Relaxed point defects in SrLaAlO4 (I4mm)

Each is one defect in a periodic cell, named by the atoms that it adds and removes. Nearby atoms may have rearranged, and its site needn't be the most stable one. Unless it was free, the lattice is the bulk crystal's, which may come from another functional.

One O vacancy (Al9La9O35Sr9, charge +2), relaxed in r2SCAN:
62
Lattice="-5.6489 -5.6489 -6.2559 -5.6489 5.6489 -6.2559 5.6489 -5.6489 -6.2559" pbc="T T T"
O -5.65 -5.533 -16.867
O -3.762 -7.519 -14.548
O -3.747 -3.765 -14.526
La -1.918 -5.629 -14.32
La -9.381 -1.905 -14.321
La -5.651 -1.88 -14.294
La -1.918 -1.905 -14.32
O -1.834 -7.635 -12.577
O -3.738 -5.665 -12.588
O -5.65 -3.766 -12.588
O -1.88 -3.766 -12.598
O -7.561 -1.868 -12.588
O -3.739 -1.868 -12.589
Al -0.001 -7.376 -12.479
Al -3.755 -3.766 -12.469
Al -0.001 -3.766 -12.483
Al -0.001 -0.155 -12.479
Al -7.529 0.012 -12.462
Al -3.77 0.011 -12.462
Sr -1.893 -5.644 -10.759
Sr -9.407 -1.888 -10.759
Sr -1.893 -1.888 -10.759
Sr -5.65 -5.645 -10.737
Sr -5.65 -1.887 -10.738
O 0 -7.648 -10.61
O -3.768 -7.524 -10.491
O -3.752 -3.766 -10.522
O -0.001 -3.765 -10.511
O -7.531 -0.009 -10.492
O -3.768 -0.008 -10.492
O -1.89 -5.663 -8.293
O 1.888 -5.662 -8.293
O -1.888 -1.868 -8.293
O -5.65 1.881 -8.299
O -1.903 1.884 -8.271
O -5.65 -5.412 -8.148
La -3.684 -3.766 -8.127
La 3.687 -3.767 -8.126
O -5.649 -2.115 -8.149
La -3.732 0.021 -8.065
La -0.004 -3.767 -8.049
La 0 -0.002 -8.038
O -5.65 0.034 -6.367
O -5.65 3.733 -6.368
O -0.001 -5.675 -6.338
O -3.816 -5.547 -6.321
O 3.814 -5.547 -6.321
O -1.857 -3.766 -6.332
O 1.855 -3.766 -6.334
O -3.816 -1.985 -6.322
O -0.001 -1.857 -6.338
O -1.911 -0.015 -6.333
O -3.77 1.883 -6.343
Al -1.88 -1.894 -6.207
Al 1.879 -1.895 -6.206
Al -1.895 1.883 -6.214
Sr -3.71 -3.766 -4.46
Sr -0.001 -3.766 -4.5
Sr 3.709 -3.766 -4.461
Sr -3.757 0.005 -4.505
O -1.899 1.883 -4.267
O -1.882 -1.874 -4.235

One O vacancy (Al9La9O35Sr9), loosely relaxed in r2SCAN:
62
Lattice="-5.6489 -5.6489 -6.2559 -5.6489 5.6489 -6.2559 5.6489 -5.6489 -6.2559" pbc="T T T"
O -5.649 -5.629 -16.775
O -3.762 -7.514 -14.541
O -7.531 -3.765 -14.54
O -3.767 -3.771 -14.54
La -1.854 -9.413 -14.301
La -1.883 -5.654 -14.313
La -9.412 -1.879 -14.309
La -5.644 -1.887 -14.307
La -1.892 -1.88 -14.309
O -1.879 -7.548 -12.58
O -3.76 -5.651 -12.584
O -5.65 -3.768 -12.593
O -1.881 -3.768 -12.589
O -7.538 -1.881 -12.584
O -3.76 -1.881 -12.585
Al -0.002 -7.528 -12.481
Al -3.763 -3.765 -12.47
Al -0.001 -3.766 -12.476
Al -7.53 0.002 -12.47
Al -3.769 0.001 -12.471
Al -0.001 -0.003 -12.478
Sr -1.881 -5.649 -10.757
Sr -5.645 -1.886 -10.755
Sr -1.888 -1.883 -10.757
O 0.001 -7.553 -10.518
O -3.767 -7.528 -10.504
O -7.524 -3.765 -10.51
O -3.773 -3.771 -10.509
O -0.003 -3.765 -10.505
O -7.531 -0.003 -10.504
O -3.768 0 -10.506
O -1.887 -5.664 -8.286
O 1.886 -5.661 -8.288
O -5.65 -1.888 -8.284
O -1.888 -1.868 -8.285
O -5.652 1.887 -8.284
La 0.001 -3.762 -8.056
La -3.768 -0.001 -8.061
La -0.001 0 -8.057
La -3.799 -3.766 -8.045
O -0.001 -5.654 -6.337
O -3.772 -5.632 -6.323
O 3.771 -5.631 -6.326
O -1.873 -3.766 -6.339
O 1.871 -3.766 -6.34
O -3.772 -1.899 -6.325
O -0.001 -1.876 -6.333
O -5.649 -0.002 -6.336
O -1.892 -0.002 -6.331
O -3.769 1.883 -6.335
O -5.65 3.769 -6.336
Al -1.88 -1.885 -6.216
Al 1.879 -1.886 -6.215
Al -1.887 1.883 -6.215
Sr -3.768 -3.768 -4.503
Sr 0 -3.767 -4.497
Sr 3.766 -3.767 -4.506
Sr -3.766 0.004 -4.499
Sr -0.004 0.002 -4.501
Sr -3.766 3.763 -4.498
O -1.884 -1.882 -4.249
O -0.002 0.001 -2.031

One O vacancy (Al9La9O35Sr9, charge +1, atomic moments summing to 0.3 μB), relaxed in r2SCAN:
62
Lattice="-5.6489 -5.6489 -6.2559 -5.6489 5.6489 -6.2559 5.6489 -5.6489 -6.2559" pbc="T T T"
O -5.641 -5.655 -16.731
O -3.747 -3.759 -14.541
La -1.932 -9.364 -14.303
La -5.641 -5.654 -14.289
La -1.87 -5.654 -14.308
La -9.35 -1.946 -14.303
La -5.642 -1.883 -14.308
La -1.932 -1.946 -14.302
O -1.876 -7.541 -12.582
O -3.762 -5.655 -12.592
O -5.641 -3.776 -12.59
O -1.876 -3.77 -12.581
O -7.528 -1.889 -12.582
O -3.755 -1.89 -12.581
Al 0.007 -7.54 -12.475
Al -7.522 -3.774 -12.457
Al -3.761 -3.774 -12.457
Al 0.007 -3.772 -12.476
Al -7.525 -0.006 -12.476
Al -3.757 -0.006 -12.475
Al 0.007 -0.007 -12.31
Sr -1.87 -5.655 -10.754
Sr -5.642 -1.883 -10.755
Sr -1.892 -1.905 -10.754
O 0.007 -7.575 -10.516
O -7.517 -3.78 -10.499
O -3.767 -3.78 -10.498
O 0.008 -3.735 -10.517
O -7.562 -0.007 -10.517
O -3.721 -0.006 -10.516
O -1.855 -5.655 -8.279
O 1.871 -5.656 -8.279
O -5.642 -1.869 -8.279
O -1.888 -1.902 -8.286
O 1.902 -1.904 -8.286
O -5.642 1.854 -8.278
O -1.888 1.889 -8.286
La 0.007 -3.777 -8.053
La -3.766 -0.007 -8.052
La -3.702 -3.715 -8.047
O -3.801 -5.655 -6.406
O 3.816 -5.655 -6.404
O -5.642 -3.815 -6.404
O -5.641 3.802 -6.407
O 0.008 -5.655 -6.319
O -1.879 -3.772 -6.326
O 1.893 -3.772 -6.326
O -3.758 -1.892 -6.325
O 0.007 -1.886 -6.335
O -5.642 -0.007 -6.319
O -1.872 -0.007 -6.336
O -3.758 1.879 -6.326
Al -1.873 -1.888 -6.201
Al 1.888 -1.888 -6.201
Sr -3.743 -3.757 -4.497
Sr 0.006 -3.778 -4.499
Sr 3.757 -3.756 -4.497
Sr -3.764 -0.006 -4.499
Sr 0.007 -0.007 -4.543
Sr -3.744 3.744 -4.498
O -1.867 -1.881 -4.242
O 1.883 -1.882 -4.243
